Relaxed structures from a DFT study of the aqueous cleavage of the Si-O bond of Si(OH)2F-OSi(OH)3 (a cluster model of SiO2) by water (helped by H3PO4); 3 further explicit waters

They can include metastable forms and fragments. Learned potentials proposed many of the starting structures.

The reactants' complex (1 F, 16 H, 14 O, 1 P and 2 Si atoms, singlet), relaxed in B3LYP-D4 in a continuum of water:
34
pbc="F F F"
O -0.541 -0.509 1.583
Si 0.113 -1.795 0.808
O -0.972 -3.015 0.636
O 1.399 -2.287 1.652
O 0.491 -1.419 -0.726
Si 0.999 -0.526 -1.969
O -0.093 0.648 -2.29
O 2.501 0.028 -1.777
F 1.007 -1.472 -3.259
O 3.303 -0.443 1.843
O 1.631 3.874 1.048
P 1.19 2.38 0.705
O 2.441 1.65 0.294
O 0.681 1.849 2.119
O 0.049 2.367 -0.288
O -2.623 -0.009 -1.843
O -2.257 1.18 0.391
O -2.795 -2.503 -1.407
H -1.303 -0.016 1.183
H -1.388 -3.401 1.422
H 2.137 -1.621 1.777
H -0.069 1.394 -1.615
H 2.6 0.678 -1.022
H 3.009 0.344 1.32
H 3.423 -0.114 2.746
H 0.895 4.481 1.239
H -2.165 -2.769 -0.697
H 0.278 0.943 2.057
H -2.683 -1.035 -1.675
H -2.63 0.46 -0.932
H -1.478 1.766 0.183
H -2.91 1.718 0.864
H -2.54 -3.019 -2.188
H -1.699 0.191 -2.183

The products' complex (1 F, 16 H, 14 O, 1 P and 2 Si atoms, singlet), relaxed in B3LYP-D4 in a continuum of water:
34
pbc="F F F"
O 0.066 -2.193 -2.077
Si -1.187 -1.219 -2.46
O -2.461 -2.128 -2.908
O -0.845 -0.226 -3.727
O -1.584 -0.259 -1.197
Si -1.461 -1.259 2.413
O 0.173 -1.243 2.296
O -2.108 -1.758 1.017
F -1.895 -2.384 3.473
O -2.029 0.138 2.996
O 0.375 1.284 -0.247
P 1.706 0.6 -0.182
O 2.572 0.731 -1.456
O 1.523 -0.967 0.021
O 2.638 1.121 0.961
O 1.411 0.952 3.261
O 1.389 1.417 -3.578
O -0.665 2.256 2.097
H 0.674 -1.893 -1.37
H -2.679 -2.927 -2.405
H -0.796 -0.609 -4.617
H 0.663 -0.545 2.807
H -1.978 -1.193 0.215
H -1.614 0.985 2.676
H 0.69 1.608 3.102
H -0.9 0.378 -0.845
H 2.086 1.003 -2.337
H 1 -1.189 0.849
H 2.247 1.072 1.894
H 1.815 1.16 4.117
H 1.931 1.236 -4.362
H 0.582 0.858 -3.679
H -0.334 2.03 1.194
H -1.007 3.161 2.056

An intermediate (1 F, 16 H, 14 O, 1 P and 2 Si atoms, singlet), relaxed in B3LYP-D4 in a continuum of water:
34
pbc="F F F"
O 0.818 -3.429 -0.703
Si 0.286 -1.902 -0.47
O -1.318 -2 -0.79
O 1.082 -0.925 -1.506
O 0.465 -1.374 1.057
Si 1.622 -0.921 2.136
O 1.613 -1.5 3.685
O 2.568 0.403 1.719
F 2.781 -2.029 1.589
O 0.337 0.339 2.779
O -0.164 3.89 -0.486
P 0.248 2.386 -0.155
O 0.24 1.666 -1.485
O 1.721 2.528 0.403
O -0.648 1.798 0.913
O -2.651 0.252 0.002
O -1.899 -1.351 -3.438
O -2.041 0.99 -2.407
H 1.769 -3.602 -0.646
H -1.885 -1.273 -0.431
H 0.833 0.034 -1.519
H 2.238 -2.223 3.84
H 3.431 0.164 1.344
H 0.618 0.9 3.52
H -0.071 0.946 2.067
H -0.249 4.469 0.29
H -1.096 1.292 -2.124
H 2.056 1.733 0.92
H -3.492 0.352 0.473
H -1.985 0.839 0.453
H -1.68 -1.788 -2.583
H -1.133 -1.507 -4.012
H -2.466 0.742 -1.52
H -1.951 0.099 -2.915

An intermediate (1 F, 16 H, 14 O, 1 P and 2 Si atoms, singlet), relaxed in B3LYP-D4 in a continuum of water:
34
pbc="F F F"
O -0.481 -2.105 -1.489
Si -1.497 -0.823 -1.595
O -3.058 -1.24 -1.519
O -1.154 -0.071 -2.983
O -1.209 0.207 -0.296
Si -2.046 0.492 1.451
O -1.149 -0.842 1.925
O -3.482 0.28 0.649
F -2.742 0.701 2.957
O -1.293 1.97 1.503
O 1.232 0.748 -0.221
P 2.126 -0.143 0.602
O 3.28 -0.802 -0.202
O 1.318 -1.334 1.229
O 2.857 0.643 1.734
O 2.264 -1.784 -2.344
O 1.149 2.132 2.982
O 1.407 0.783 -2.99
H -0.49 -2.649 -0.685
H -3.536 -0.78 -0.789
H -0.229 0.273 -3.11
H -1.272 -1.094 2.854
H -4.274 0.3 1.209
H -0.957 2.338 0.673
H 2.94 -1.254 -1.07
H -0.205 0.482 -0.261
H 2.107 -0.941 -2.823
H 0.366 -1.149 1.512
H 2.217 1.241 2.269
H 1.36 -2.049 -2.067
H 0.97 1.83 3.886
H 0.284 2.079 2.516
H 1.492 0.993 -2.033
H 1.706 1.567 -3.475

An intermediate (1 F, 16 H, 14 O, 1 P and 2 Si atoms, singlet), relaxed in B3LYP-D4 in a continuum of water:
34
pbc="F F F"
O -0.326 -1.949 -1.547
Si -1.383 -0.682 -1.481
O -2.926 -1.203 -1.538
O -0.94 0.136 -2.835
O -1.164 0.226 -0.155
Si -1.975 0.477 1.426
O -1.055 -0.806 2.042
O -3.46 0.188 0.704
F -2.71 0.691 2.955
O -1.318 2.017 1.552
O 1.339 0.854 -0.027
P 2.245 -0.16 0.76
O 3.337 -0.723 -0.087
O 1.33 -1.316 1.283
O 2.84 0.638 1.968
O 2.252 -1.668 -2.233
O 1.016 2.058 3.149
O 1.684 0.286 -3.737
H -0.425 -2.652 -0.885
H -3.447 -0.829 -0.788
H -1.442 0.929 -3.079
H -1.193 -0.976 2.987
H -4.214 0.194 1.312
H -0.926 2.357 0.734
H 2.748 -1.327 -1.401
H 0.351 0.638 -0.088
H 2.127 -0.853 -2.871
H 0.387 -1.099 1.619
H 2.143 1.192 2.472
H 1.316 -1.877 -1.94
H 0.777 1.718 4.025
H 0.178 2.047 2.629
H 2.097 1.118 -3.455
H 0.738 0.356 -3.471
